Relaxed point defects in CuHg2BS4 (Pmn21)

Each is one defect in a periodic cell, named by the atoms that it adds and removes. Nearby atoms may have rearranged, and its site needn't be the most stable one. Unless it was free, the lattice is the bulk crystal's, which may come from another functional.

One interstitial Hg atom (B8Cu8Hg17S32, charge +1, atomic moments summing to 0.7 μB), loosely relaxed in r2SCAN:
65
Lattice="7.3502 6.6786 -6.3002 7.3502 -6.6786 -6.3002 -7.3502 6.6786 -6.3002" pbc="T T T"
S 7.292 5.45 -16.966
Cu 6.739 7.181 -15.622
Hg 5.307 4.538 -15.464
Hg 9.304 4.514 -15.533
S 3.732 7.796 -13.805
S 1.663 5.066 -13.361
Hg 2.398 2.851 -13.089
S 1.573 11.218 -13.094
S 5.671 4.532 -12.982
S 8.968 4.546 -13.048
Cu 3.763 5.847 -12.613
B 7.323 5.459 -12.531
Hg 5.581 1.977 -12.356
Hg 9.142 2.052 -12.433
Hg 1.817 8.734 -12.435
Hg 1.217 1.173 -11.328
S 0.009 5.643 -10.657
S 7.294 -0.955 -10.626
S 7.375 5.655 -10.616
S 11.037 -0.534 -10.319
S 3.767 6.194 -10.343
S 3.606 -0.479 -10.226
S -2.096 2.065 -10.01
S 9.325 2.046 -9.926
S -2.005 8.727 -9.871
S 2.033 8.73 -9.93
S 5.352 2.036 -9.849
Hg 9.248 -2.262 -9.714
B -3.628 7.764 -9.457
Cu 7.341 0.958 -9.376
B 10.971 1.183 -9.427
Cu 0.023 7.574 -9.438
B 3.697 7.873 -9.423
Hg 5.425 -2.078 -9.305
S 2.135 2.221 -9.282
Hg 5.491 4.538 -9.344
Hg 9.287 4.545 -9.289
Hg 2.007 4.764 -9.325
B 3.742 1.18 -9.19
Hg -1.796 4.516 -9.237
S -3.679 7.566 -7.544
S 3.672 7.686 -7.5
S 3.841 0.79 -7.314
S -0.025 7.228 -7.159
S -0.033 0.458 -7.141
S 7.274 0.642 -7.101
S 5.742 -2.108 -6.794
S 1.575 4.636 -6.787
S 5.564 4.56 -6.82
S -1.712 4.635 -6.735
B 7.314 -1.087 -6.28
Hg 1.874 2.089 -6.347
B 7.221 5.391 -6.347
B -0.052 5.539 -6.253
Cu 3.596 5.741 -6.313
Hg 5.612 -4.588 -6.242
Cu 3.675 -1.157 -6.202
Cu -3.803 5.727 -6.195
Hg -1.667 2.133 -6.118
Hg 5.562 2.183 -6.045
S 3.735 -0.632 -3.98
S 2.033 1.952 -3.738
S -2.005 2.107 -3.609
Cu -0.007 0.939 -3.156
S -0.08 0.403 -0.917

One interstitial B atom (B9Cu8Hg16S32, charge +3), loosely relaxed in r2SCAN:
65
Lattice="7.3502 6.6786 -6.3002 7.3502 -6.6786 -6.3002 -7.3502 6.6786 -6.3002" pbc="T T T"
S 7.369 5.629 -16.985
Hg 5.507 4.568 -15.553
Hg 9.271 4.723 -15.492
S 3.272 7.548 -13.814
B 1.719 6.577 -13.586
S 1.646 11.478 -13.275
S 1.566 4.8 -13.214
S 5.778 4.598 -13.062
S 9.035 4.623 -13.029
Hg 9.047 2.075 -12.559
B 7.391 5.515 -12.546
Hg 5.657 2.087 -12.379
Cu 4.269 6.129 -12.404
Hg 1.908 1.653 -12.251
Hg 1.96 9.485 -12.038
S 7.37 -1.013 -10.631
S -0.078 5.574 -10.641
S 7.367 5.721 -10.631
S 11.053 -0.602 -10.357
S 3.713 -0.543 -10.284
S 3.68 6.142 -10.259
S 9.29 2.002 -10.012
S 2.051 2.048 -9.866
S 5.368 2.051 -9.888
S -2.018 8.728 -9.92
S -2.121 2.009 -9.77
S 1.986 8.702 -9.771
Hg 9.348 -2.311 -9.642
B 10.907 1.079 -9.492
Hg 9.285 4.462 -9.528
Cu -0.058 7.536 -9.489
Cu -0.068 0.852 -9.449
B 3.719 1.16 -9.388
Hg 5.486 4.54 -9.393
Hg 1.867 4.581 -9.359
B -3.669 7.815 -9.418
Hg 5.514 -2.091 -9.281
Cu 7.342 0.924 -9.349
B 3.67 7.82 -9.346
Hg -1.941 4.547 -9.199
S 3.788 0.96 -7.452
S -3.587 7.745 -7.493
S 3.666 7.668 -7.43
S -0.014 0.54 -7.179
S -0.054 7.152 -7.197
S 7.401 0.565 -7.053
S 5.699 4.712 -6.878
S 5.591 -2.131 -6.77
S 1.622 4.574 -6.825
S -1.691 4.541 -6.708
B 7.169 -1.247 -6.251
B -0.026 5.473 -6.261
B 7.323 5.588 -6.312
Cu 3.622 5.691 -6.341
Cu -3.652 5.807 -6.273
Cu 3.671 -0.96 -6.24
Hg 1.831 2.095 -6.231
Hg 5.282 2.425 -6.065
Hg 5.509 -4.6 -5.98
Hg -1.536 2.065 -5.971
S 3.719 -0.561 -3.984
S 1.998 1.955 -3.651
S -2.065 2.088 -3.547
Cu -0.063 0.97 -3.092
S -0.051 0.65 -0.821

S in place of one Cu atom (B8Cu7Hg16S33, charge +1), loosely relaxed in r2SCAN:
64
Lattice="7.3502 6.6786 -6.3002 7.3502 -6.6786 -6.3002 -7.3502 6.6786 -6.3002" pbc="T T T"
S 7.352 5.799 -17.132
Hg 5.616 4.66 -15.701
Hg 9.085 4.655 -15.701
S 3.673 7.616 -13.808
S 5.713 4.633 -13.157
S 8.993 4.625 -13.157
S 1.683 11.225 -13.128
S 1.644 4.529 -13.043
B 0.001 5.461 -12.572
Cu 3.653 5.673 -12.601
Hg 5.569 2.135 -12.495
Hg 9.128 2.126 -12.494
B 7.355 5.427 -12.543
Hg 1.699 1.958 -12.433
Hg 1.74 8.715 -12.447
S 7.348 -1.101 -10.664
S 7.351 5.556 -10.633
S -0.003 5.676 -10.647
S 3.709 -0.572 -10.314
S 10.988 -0.572 -10.316
S 3.688 6.152 -10.337
S 5.411 2.034 -9.959
S 9.283 2.033 -9.958
S -2.209 2.096 -9.969
S 2.207 2.097 -9.957
S -2.023 8.768 -9.933
S 2.022 8.764 -9.937
Cu 7.346 0.842 -9.493
B 10.922 1.136 -9.452
Cu -0.001 7.636 -9.463
B 3.777 1.133 -9.445
Hg -1.902 4.581 -9.372
Hg 1.898 4.598 -9.371
B -3.671 7.854 -9.424
B 3.671 7.852 -9.428
Hg 5.383 4.54 -9.318
Hg 9.322 4.542 -9.321
Hg 5.426 -2.109 -9.238
Hg 9.271 -2.104 -9.234
S 0.009 1.231 -8.546
S 3.683 0.937 -7.502
S -3.68 7.707 -7.494
S 3.679 7.703 -7.5
S 7.354 0.474 -7.184
S -0.003 7.247 -7.163
S -1.664 4.692 -6.863
S 1.659 4.693 -6.864
S 5.668 4.546 -6.827
S 5.707 -2.148 -6.747
S 0.008 0.68 -6.653
B 7.351 5.417 -6.379
Cu 3.695 -1.011 -6.3
B -0.003 5.541 -6.286
Cu -3.699 5.761 -6.301
Cu 3.693 5.759 -6.301
Hg 5.65 -4.718 -6.145
Hg 5.623 2.033 -6.141
Hg -2.192 2.396 -6.101
Hg 2.205 2.401 -6.095
S 3.666 -0.524 -4.034
S -2.02 2.058 -3.635
S 2.02 2.06 -3.63
Cu 0.001 0.894 -3.25
S 0.002 0.462 -0.993

S in place of one Hg atom (B8Cu8Hg15S33, charge +1, atomic moments summing to 0.8 μB), loosely relaxed in r2SCAN:
64
Lattice="7.3502 6.6786 -6.3002 7.3502 -6.6786 -6.3002 -7.3502 6.6786 -6.3002" pbc="T T T"
S 7.356 5.646 -16.93
B 3.7 7.832 -15.735
Hg 5.413 4.573 -15.603
Hg 9.273 4.57 -15.593
S 3.736 7.713 -13.798
S 5.661 4.622 -13.081
S 9.001 4.578 -13.074
S 1.693 11.219 -13.058
S 1.754 1.572 -13.022
S 1.629 4.683 -12.975
B 7.346 5.49 -12.565
B 0.026 5.615 -12.562
Cu 3.604 5.807 -12.556
Hg 9.144 2.069 -12.471
B 0.06 12.108 -12.538
Hg 1.843 8.701 -12.393
Hg 5.623 2.173 -12.343
S 7.355 -0.988 -10.643
S 7.343 5.638 -10.638
S -0.021 5.72 -10.622
S 11.01 -0.559 -10.298
S 3.651 -0.508 -10.268
S 3.686 6.167 -10.275
S -1.979 2.039 -9.939
S 9.394 2.044 -9.948
S 2.026 2.083 -9.886
S 5.306 2.077 -9.864
S -2.085 8.729 -9.862
S 2.036 8.752 -9.884
Cu 0.121 0.94 -9.462
Hg 5.446 -2.097 -9.364
Cu 7.35 0.95 -9.438
B 3.629 1.202 -9.361
Hg 1.904 4.52 -9.404
Cu -0.015 7.632 -9.428
B 3.702 7.863 -9.396
Hg 9.232 4.514 -9.293
Hg -1.89 4.563 -9.314
Hg 5.418 4.566 -9.308
Hg 9.19 -1.998 -9.122
S -3.832 7.561 -7.507
S 3.76 7.688 -7.458
S 3.661 1.014 -7.431
S 0.042 0.514 -7.154
S 7.327 0.647 -7.139
S -0.086 7.271 -7.139
S 5.72 -1.971 -6.833
S -1.644 4.61 -6.784
S 5.729 4.647 -6.781
S 1.64 4.682 -6.831
Cu 3.668 -0.945 -6.303
B -0.013 5.549 -6.264
Cu 3.642 5.748 -6.263
Hg -1.684 2.094 -6.164
Hg 1.792 2.212 -6.177
Cu -3.634 5.652 -6.225
Hg 5.483 -4.369 -6.141
Hg 5.58 2.146 -6.091
S 3.628 -0.566 -4.023
S 1.98 2.12 -3.662
S -2.01 2.089 -3.633
Cu -0.003 0.954 -3.248
B 3.571 1.151 -3.189
S 0.087 0.46 -0.922

S in place of one B atom (B7Cu8Hg16S33, charge +3), relaxed in r2SCAN:
64
Lattice="7.3502 6.6786 -6.3002 7.3502 -6.6786 -6.3002 -7.3502 6.6786 -6.3002" pbc="T T T"
S 7.349 5.696 -16.963
B 3.648 7.859 -15.691
Hg 5.498 4.607 -15.578
Hg 9.199 4.61 -15.577
S 3.633 7.652 -13.764
S 1.773 4.493 -13.172
S 5.699 4.612 -13.076
S 8.997 4.61 -13.077
S 1.651 11.371 -13.136
S -0.009 5.542 -12.573
B 7.349 5.53 -12.572
Cu 3.637 5.651 -12.609
B 0 12.236 -12.591
Hg 5.61 2.13 -12.44
Hg 9.092 2.131 -12.433
Hg 2.009 8.997 -12.419
Hg 1.866 1.857 -12.327
S 7.347 5.724 -10.654
S 7.349 -1.013 -10.616
S -0.004 5.717 -10.496
S 3.636 -0.504 -10.308
S 11.06 -0.505 -10.307
S 3.654 6.148 -10.321
S -2.046 2.1 -9.878
S 2.043 2.098 -9.88
S 5.347 2.072 -9.915
S 9.35 2.073 -9.911
S -2.008 8.766 -9.931
S 2.006 8.767 -9.929
Hg 5.333 -2.19 -9.568
Hg 9.361 -2.186 -9.555
Cu 7.349 0.956 -9.459
Cu -0.001 0.943 -9.449
B 3.701 1.18 -9.391
Hg 5.503 4.582 -9.36
Hg 9.192 4.587 -9.36
Cu -0.001 7.633 -9.378
B -3.65 7.853 -9.422
B 3.648 7.854 -9.42
Hg -2.106 4.566 -9.177
Hg 2.103 4.565 -9.18
S 3.716 0.972 -7.464
S -3.612 7.697 -7.498
S 3.611 7.7 -7.496
S 0.001 0.541 -7.18
S 7.35 0.66 -7.222
S 0.002 7.204 -7.139
S 5.583 -2.178 -6.872
S 5.698 4.693 -6.836
S -1.652 4.582 -6.727
S 1.652 4.582 -6.728
Cu 3.701 -1.026 -6.306
B 0 5.5 -6.254
Cu -3.672 5.754 -6.299
Cu 3.67 5.755 -6.298
Hg -1.754 2.055 -6.161
Hg 1.754 2.057 -6.159
Hg 5.347 2.316 -6.122
Hg 5.486 -4.837 -6.021
S 3.693 -0.533 -4.021
S -2.027 2.031 -3.628
S 2.026 2.031 -3.628
Cu -0.001 0.964 -3.134
S 0.002 0.593 -0.867

S in place of one B atom (B7Cu8Hg16S33, charge +1), loosely relaxed in r2SCAN:
64
Lattice="7.3502 6.6786 -6.3002 7.3502 -6.6786 -6.3002 -7.3502 6.6786 -6.3002" pbc="T T T"
S 7.348 5.688 -16.954
B 3.682 7.865 -15.725
Hg 5.446 4.608 -15.618
Hg 9.242 4.604 -15.621
S 3.668 7.755 -13.788
S 2.293 4.492 -13.116
S 5.76 4.607 -13.11
S 8.948 4.602 -13.111
S 1.639 11.324 -13.1
B 7.355 5.517 -12.597
Cu 3.94 5.855 -12.579
B 0 12.233 -12.575
Hg 1.831 2.091 -12.495
Hg 5.541 2.129 -12.471
Hg 9.136 2.122 -12.461
Hg 1.859 8.864 -12.411
S 7.349 5.708 -10.661
S 7.355 -1.059 -10.596
S -0.008 5.698 -10.536
S 3.664 -0.513 -10.317
S 11.033 -0.508 -10.318
S 3.674 6.141 -10.31
S -2.013 2.075 -9.939
S 2.011 2.07 -9.946
S 5.326 2.074 -9.941
S 9.368 2.078 -9.934
S -2.009 8.748 -9.911
S 2.007 8.748 -9.913
Cu 0.001 0.942 -9.45
Cu 7.348 0.965 -9.512
B 3.665 1.185 -9.425
Cu -0.003 7.619 -9.352
B -3.665 7.829 -9.411
B 3.664 7.833 -9.41
Hg 5.404 -2.118 -9.312
Hg 9.292 -2.114 -9.288
Hg 2.052 4.511 -9.255
Hg 5.501 4.576 -9.327
Hg 9.199 4.583 -9.326
Hg -2.055 4.518 -9.235
S 3.679 1.077 -7.488
S -3.623 7.612 -7.498
S 3.62 7.63 -7.496
S 0.006 0.55 -7.177
S 7.344 0.574 -7.24
S -0.005 7.205 -7.102
S 5.085 -2.169 -6.811
S 1.648 4.583 -6.757
S 5.706 4.652 -6.8
S -1.644 4.573 -6.746
S 7.323 -1.32 -6.305
Cu 3.417 -0.829 -6.285
Cu -3.679 5.684 -6.293
Cu 3.675 5.7 -6.293
Hg 5.517 -4.608 -6.176
B 0.001 5.483 -6.245
Hg -1.731 2.069 -6.111
Hg 1.738 2.088 -6.111
Hg 5.495 2.189 -6.112
S 3.678 -0.541 -4.013
S -2.037 2.054 -3.612
S 2.036 2.051 -3.613
Cu 0 0.957 -3.135
S 0.002 0.598 -0.844

Cu in place of one S atom (B8Cu9Hg16S31, charge +1), relaxed in r2SCAN:
64
Lattice="7.3502 6.6786 -6.3002 7.3502 -6.6786 -6.3002 -7.3502 6.6786 -6.3002" pbc="T T T"
S 7.35 5.705 -16.912
Hg 9.356 4.5 -15.768
B 3.709 7.852 -15.684
Hg 5.508 4.552 -15.592
S 3.872 7.786 -13.752
S 8.898 4.55 -13.112
S 1.634 4.687 -13.089
S 5.625 4.666 -13.042
S 1.637 11.276 -13.032
Hg 1.688 2.16 -12.57
Cu 3.533 5.896 -12.53
B -0.037 12.185 -12.543
Hg 5.396 2.115 -12.368
B 7.303 5.09 -12.363
Hg 1.884 8.762 -12.404
Hg 9.211 1.764 -12.28
S -0.05 5.718 -10.657
S 7.31 -0.929 -10.621
S 7.307 5.545 -10.57
S 3.71 -0.542 -10.266
S 11.073 -0.527 -10.27
S 3.619 6.125 -10.259
S 1.975 2.096 -10.007
S -2.073 2.184 -9.976
S 5.249 2.091 -9.856
S 1.974 8.713 -9.887
S -2.104 8.759 -9.905
Cu -0.07 1.148 -9.826
S 9.381 2.07 -9.844
Hg 5.544 -2.383 -9.463
Cu 7.282 0.979 -9.397
B 3.595 1.153 -9.41
Cu -0.077 7.637 -9.395
B 3.685 7.862 -9.432
Hg 9.24 -2.024 -9.316
Hg 1.799 4.557 -9.318
Hg 5.324 4.595 -9.179
Hg 9.275 4.591 -9.217
Hg -1.891 4.759 -9.133
S 3.416 1.083 -7.477
S -3.746 7.639 -7.469
S 3.74 7.756 -7.495
S 7.361 0.637 -7.131
S -0.094 7.35 -7.109
Cu 1.327 0.07 -7.003
Hg -0.962 1.359 -7.025
S 5.703 -1.982 -6.881
S 1.627 4.816 -6.8
S -1.613 4.545 -6.704
S 5.647 4.575 -6.695
B 7.33 -1.1 -6.288
B -0.084 5.607 -6.266
Cu -3.609 5.683 -6.253
Cu 3.684 5.836 -6.262
Hg 5.625 -4.439 -6.198
Cu 3.9 -0.737 -6.235
Hg 5.517 2.028 -6.108
Hg 1.389 2.47 -6.023
S 3.625 -0.519 -3.998
S -2.102 1.977 -3.909
S 1.931 2.09 -3.56
Cu -0.154 0.964 -3.202
B 3.602 1.18 -3.099
S -0.06 0.504 -0.888

Cu in place of one S atom (B8Cu9Hg16S31, charge -1), loosely relaxed in r2SCAN:
64
Lattice="7.3502 6.6786 -6.3002 7.3502 -6.6786 -6.3002 -7.3502 6.6786 -6.3002" pbc="T T T"
S 7.306 5.54 -16.959
Hg 5.281 4.594 -15.583
Hg 9.235 4.739 -15.456
S 3.676 7.701 -13.866
S 5.659 4.583 -13.086
S 1.67 11.33 -13.107
S 1.594 4.503 -13.034
S 8.968 4.658 -12.989
Cu 3.576 5.688 -12.771
Hg 5.427 1.972 -12.612
B 0.056 5.554 -12.591
Hg 9.219 2.095 -12.482
B 7.286 5.519 -12.533
Hg 1.833 8.847 -12.447
Hg 1.564 1.69 -11.062
S 7.405 -0.994 -10.655
S 7.121 5.599 -10.608
S 0.007 5.767 -10.648
S 3.559 6.47 -10.556
S 3.78 -0.767 -10.375
S 10.957 -0.506 -10.377
S 5.573 1.851 -10.05
S -2.05 2.099 -10.034
S 9.415 2.174 -9.979
S -2.018 8.755 -9.958
S 2.035 8.961 -9.933
Hg 1.847 4.361 -9.649
B 11.013 1.21 -9.49
Cu 0.083 7.708 -9.462
B 3.676 8.007 -9.537
Cu -0.418 0.672 -9.398
B 4.329 0.674 -9.396
Cu 7.634 0.893 -9.395
Cu 3.393 2.522 -9.435
Hg -1.851 4.581 -9.35
B -3.659 7.845 -9.431
Hg 5.663 -2.247 -9.29
Hg 4.838 4.671 -9.287
Hg 9.087 4.75 -9.311
Hg 9.214 -2.172 -9.201
S 3.783 0.92 -7.651
S 3.73 7.756 -7.579
S -3.901 7.851 -7.533
S -0.025 0.552 -7.167
S 0.054 7.267 -7.177
S 7.41 0.597 -7.146
S 1.645 4.693 -6.885
S 5.699 -1.993 -6.779
S -1.634 4.688 -6.83
S 5.716 4.652 -6.85
Cu 3.665 5.765 -6.396
Cu -3.63 5.895 -6.389
Hg 5.731 -4.537 -6.31
B 0.043 5.554 -6.29
B 7.347 5.555 -6.313
Cu 3.693 -0.905 -6.246
Hg -1.858 2.192 -6.21
Hg 5.609 2.175 -6.186
Hg 1.589 2.28 -6.243
S 3.677 -0.553 -3.994
S 2.034 2.041 -3.756
S -1.928 2.075 -3.686
Cu 0.12 0.849 -3.106
S 0.167 0.596 -0.792

Cu in place of one S atom (B8Cu9Hg16S31, charge -3), loosely relaxed in r2SCAN:
64
Lattice="7.3502 6.6786 -6.3002 7.3502 -6.6786 -6.3002 -7.3502 6.6786 -6.3002" pbc="T T T"
S 7.352 5.704 -16.781
Hg 5.557 4.298 -15.667
Hg 9.316 4.381 -15.729
B 3.662 7.831 -15.672
S 3.776 7.772 -13.736
S 9.09 4.317 -13.188
S 5.795 4.631 -13.148
S 1.663 4.723 -13.048
S 1.642 11.281 -12.947
B 7.529 5.325 -12.817
Hg 1.858 2.195 -12.53
B -0.018 5.558 -12.527
Cu 3.81 5.856 -12.519
Hg 1.761 8.795 -12.518
B -0.031 12.13 -12.398
Hg 9.172 1.91 -12.316
Hg 5.514 2.25 -12.139
S 7.317 -0.998 -10.627
S -0.002 5.581 -10.588
S 3.672 -0.616 -10.3
S 11.13 -0.558 -10.222
S 3.804 6.012 -10.245
S 1.971 2.042 -9.997
S -2.128 2.153 -10.034
S -2.119 8.585 -10.026
S 1.984 8.558 -9.967
S 9.341 1.995 -9.828
S 5.203 2.059 -9.666
Cu -0.088 1.057 -9.452
Hg 5.458 -2.348 -9.415
Cu 7.275 0.898 -9.37
B 3.578 1.052 -9.383
Cu -0.105 7.518 -9.375
B 3.709 7.784 -9.447
Hg 9.307 -1.979 -9.273
Hg 1.995 4.49 -9.276
Hg 8.659 4.574 -9.342
Hg 5.956 4.875 -9.35
B -3.758 7.796 -9.325
Hg -2.022 4.702 -9.196
S 3.247 0.818 -7.495
S 3.751 7.736 -7.522
S -3.597 7.677 -7.397
Cu 0.984 0.429 -7.252
Hg -1.104 1.839 -7.165
S 7.239 0.601 -7.058
S -0.127 7.368 -7.09
S 5.704 -2.024 -6.821
S 1.692 4.901 -6.809
S -1.646 4.628 -6.735
S 5.64 4.625 -6.615
Hg 5.148 2.124 -6.365
B -0.057 5.637 -6.302
Cu -3.673 5.728 -6.277
Hg 5.652 -4.498 -6.238
Cu 3.676 -1.05 -6.191
Cu 3.704 5.896 -6.2
Hg 1.19 2.566 -5.769
S 0.416 -0.27 -5.105
S 3.462 -0.625 -3.885
S -2.088 1.972 -3.864
S 1.961 2.116 -3.309
Cu -0.187 0.918 -3.035
S 0.023 0.494 -0.745

Cu in place of one S atom (B8Cu9Hg16S31, charge -2, atomic moments summing to 0.7 μB), loosely relaxed in r2SCAN:
64
Lattice="7.3502 6.6786 -6.3002 7.3502 -6.6786 -6.3002 -7.3502 6.6786 -6.3002" pbc="T T T"
S 7.37 5.53 -16.963
Hg 5.326 4.613 -15.632
Hg 9.346 4.695 -15.489
S 3.754 7.742 -13.85
S 5.644 4.641 -13.141
S 1.668 11.31 -13.149
S 1.625 4.528 -13.037
S 8.956 4.608 -13.028
Cu 3.557 5.77 -12.704
Hg 5.326 2.151 -12.609
B 7.289 5.527 -12.562
B 0.072 5.561 -12.612
Hg 9.198 2.043 -12.459
Hg 1.912 8.829 -12.476
Hg 1.529 1.713 -11.089
S 7.05 5.562 -10.653
S -0.009 5.774 -10.672
S 7.407 -0.967 -10.648
S 3.631 6.352 -10.48
S 3.798 -0.664 -10.44
S 10.952 -0.503 -10.347
S 5.642 1.954 -10.08
S -2.032 2.089 -10.056
S 9.445 2.19 -9.965
S 2.062 8.902 -9.962
S -2.031 8.759 -9.949
Hg 1.734 4.332 -9.597
B 4.376 0.783 -9.453
B 11.028 1.217 -9.474
Cu 0.073 7.7 -9.452
B 3.703 7.945 -9.542
Hg 5.631 -2.234 -9.367
Cu -0.395 0.664 -9.395
Cu 7.606 0.944 -9.441
Hg 9.007 4.818 -9.354
B -3.688 7.854 -9.436
Hg -1.892 4.57 -9.345
Hg 9.21 -2.225 -9.215
Hg 4.51 4.294 -9.101
Cu 2.787 2.192 -8.859
S 4.015 0.771 -7.669
S 3.75 7.785 -7.578
S -3.911 7.825 -7.538
S 0.062 0.527 -7.188
S 7.446 0.601 -7.167
S -0.067 7.395 -7.156
S 1.58 4.916 -6.917
S 5.728 -2.009 -6.822
S -1.646 4.704 -6.823
S 5.703 4.669 -6.808
Cu 3.625 5.837 -6.352
Cu -3.636 5.877 -6.43
Hg 5.761 -4.526 -6.335
Cu 3.661 -1.008 -6.276
Hg 1.983 2.384 -6.323
B 7.367 5.541 -6.315
B -0.009 5.677 -6.292
Hg -1.602 2.176 -6.236
Hg 5.691 2.206 -6.164
S 3.669 -0.547 -4.018
S 2.007 2.033 -3.751
S -1.929 2.068 -3.708
Cu 0.111 0.813 -3.146
S 0.18 0.581 -0.806

Hg in place of one S atom (B8Cu8Hg17S31, charge +2), loosely relaxed in r2SCAN:
64
Lattice="7.3502 6.6786 -6.3002 7.3502 -6.6786 -6.3002 -7.3502 6.6786 -6.3002" pbc="T T T"
S 7.457 5.627 -16.91
Hg 5.469 4.592 -15.584
Hg 9.351 4.512 -15.543
S 3.645 7.648 -13.795
S 5.725 4.592 -13.071
S 9.05 4.622 -13.051
S 1.677 4.68 -13.099
S 1.699 11.316 -13.065
Hg 1.507 2.256 -12.839
B 7.375 5.485 -12.559
Cu 3.734 5.724 -12.569
Hg 5.555 2.082 -12.499
Hg 9.115 2.11 -12.472
Hg 1.783 8.828 -12.471
B 0.033 12.173 -12.545
S -0.085 5.7 -10.686
S 7.335 -1.007 -10.632
S 7.367 5.646 -10.639
S 3.72 -0.5 -10.323
S 11.045 -0.538 -10.311
S 3.687 6.093 -10.301
S 2.042 8.72 -9.951
S -2.093 2.1 -9.946
Hg 1.752 2.082 -9.946
S 5.49 2.093 -9.942
S 9.372 2.083 -9.948
S -2.006 8.766 -9.891
Hg 5.531 -2.255 -9.355
Hg 9.28 -2.092 -9.364
Cu -0.469 0.68 -9.352
Cu 7.459 0.94 -9.439
B 10.988 1.165 -9.422
Cu 0.023 7.608 -9.439
B 3.681 7.82 -9.434
B -3.654 7.856 -9.396
B 4.254 0.91 -9.287
Hg -1.949 4.6 -9.273
Hg 9.258 4.575 -9.28
Hg 5.488 4.688 -9.175
Hg 1.757 4.89 -9.208
S 3.73 1.009 -7.543
S 3.659 7.648 -7.504
S -3.725 7.721 -7.468
S 0 0.527 -7.153
S 7.363 0.571 -7.172
S 0.009 7.204 -7.155
S 5.696 -2.03 -6.836
S -1.636 4.605 -6.778
S 1.678 4.595 -6.756
S 5.738 4.562 -6.713
B 7.347 -1.13 -6.308
Cu 3.728 -0.889 -6.26
B 0.01 5.507 -6.26
Cu 3.732 5.729 -6.275
Cu -3.605 5.766 -6.311
Hg 5.437 -4.499 -6.165
Hg -1.872 2.12 -6.196
Hg 5.572 2.033 -6.075
Hg 1.609 2.109 -6.098
S 3.666 -0.521 -3.992
S -2.01 1.991 -3.668
S 2.036 2.079 -3.629
Cu 0.033 0.914 -3.149
S -0.106 0.503 -0.854

Hg in place of one S atom (B8Cu8Hg17S31, charge -2), loosely relaxed in r2SCAN:
64
Lattice="7.3502 6.6786 -6.3002 7.3502 -6.6786 -6.3002 -7.3502 6.6786 -6.3002" pbc="T T T"
S 7.352 5.716 -17.176
B 3.741 7.825 -15.666
Hg 5.656 4.608 -15.403
Hg 9.035 4.605 -15.421
Hg 7.339 6.686 -13.987
S 3.897 7.693 -13.716
S 1.649 4.687 -13.124
S 1.679 11.254 -13.126
S 5.696 4.343 -12.75
S 9.012 4.35 -12.776
B 0.003 5.577 -12.57
Cu 3.683 5.723 -12.583
Hg 1.642 2.191 -12.494
Hg 5.456 1.854 -12.352
Hg 9.26 1.865 -12.352
Hg 1.937 8.76 -12.407
B 7.354 5.086 -12.285
S 7.351 -0.983 -10.635
S 0.005 5.667 -10.636
S 7.363 5.699 -10.517
S 3.725 6.17 -10.315
S 3.555 -0.541 -10.238
S 11.146 -0.536 -10.247
Cu -0.004 1.175 -10.014
S -2.068 2.193 -9.963
S 2.062 2.189 -9.959
S -2.042 8.755 -9.894
S 2.045 8.753 -9.892
S 5.299 1.973 -9.82
S 9.397 1.974 -9.822
Hg 5.374 -2.121 -9.391
Hg 9.334 -2.12 -9.4
B 3.606 1.146 -9.361
Cu 0 7.622 -9.441
B -3.707 7.868 -9.42
B 3.713 7.867 -9.42
Cu 7.349 0.888 -9.338
Hg 5.457 4.492 -9.335
Hg 9.268 4.491 -9.329
Hg -1.925 4.723 -9.221
Hg 1.941 4.723 -9.224
S -3.808 7.716 -7.5
S 3.815 7.714 -7.502
S 3.451 1.018 -7.412
S 0.009 7.309 -7.158
S 7.351 0.638 -7.066
S 5.704 -1.994 -6.818
S 5.682 4.576 -6.832
S -1.695 4.783 -6.752
S 1.698 4.777 -6.754
B 7.358 5.508 -6.433
Cu 3.667 -0.954 -6.284
Hg -1.341 2.175 -6.311
Hg 1.33 2.168 -6.311
B 0.004 5.616 -6.291
Hg 5.723 -4.493 -6.195
Cu -3.753 5.819 -6.22
Cu 3.753 5.814 -6.229
Hg 5.415 2.085 -6.107
S 3.637 -0.508 -4.014
S -2.037 2.112 -3.716
S 2.039 2.111 -3.715
Cu 0 1.072 -3.257
S 0.007 0.524 -1.028

Hg in place of one S atom (B8Cu8Hg17S31, charge -4), relaxed in r2SCAN:
64
Lattice="7.3502 6.6786 -6.3002 7.3502 -6.6786 -6.3002 -7.3502 6.6786 -6.3002" pbc="T T T"
S 7.552 5.68 -16.92
B 3.598 7.805 -15.676
Hg 5.596 4.629 -15.604
S 3.44 7.808 -13.731
Hg 1.018 8.746 -13.469
S 2.119 4.427 -13.423
S 8.759 4.822 -13.265
S 1.717 11.392 -13.085
S 5.596 4.637 -13.043
Hg 9.314 2.493 -12.563
Cu 3.694 5.868 -12.581
B 0.06 12.293 -12.585
B 7.181 5.58 -12.529
Hg 5.558 2.071 -12.436
Hg 12.689 1.743 -12.293
Hg 1.816 2.067 -12.282
S -0.478 3.897 -11.849
Hg 0.858 6.732 -11.439
S 7.075 -1.233 -10.702
S 7.344 5.646 -10.598
S 3.97 -0.365 -10.381
S 3.624 6.084 -10.27
S 10.994 -0.617 -10.19
S 9.294 1.998 -10.024
S -1.997 8.776 -9.965
S 5.457 2.143 -9.892
S 2.161 2.177 -9.851
S 2.042 8.783 -9.916
S -2.215 2.11 -9.832
Hg 9.013 -2.254 -9.627
Hg 2.532 -2.176 -9.627
Hg -1.154 5.315 -9.588
Cu 7.419 0.755 -9.487
B 3.773 1.266 -9.442
B 3.65 7.815 -9.394
Cu -0.522 0.675 -9.315
Hg 9.386 4.627 -9.298
Hg 1.525 4.724 -9.258
Hg 5.415 4.622 -9.192
Cu 0.002 7.783 -9.139
S 6.69 -0.686 -7.818
Hg 4.634 -2.453 -7.582
S -3.663 7.716 -7.568
S 3.783 1.158 -7.46
S 3.502 7.505 -7.476
S -0.316 0.639 -7.055
S -1.664 4.655 -7.001
S 0.093 7.276 -6.941
B 7.739 -1.627 -6.675
S 1.66 4.57 -6.688
S 5.736 4.739 -6.713
Hg 1.653 2.038 -6.32
Cu -3.595 5.795 -6.344
Cu 3.179 -0.632 -6.247
Hg 5.89 2.025 -6.232
B -0.033 5.452 -6.241
Cu 3.726 5.696 -6.137
Hg -2.129 2.424 -5.964
S 3.832 -0.575 -4.071
S 2.025 1.912 -3.754
S -2.095 2.113 -3.496
B 3.707 1.158 -3.182
Cu -0.161 0.899 -3.095
S 0.023 0.642 -0.828
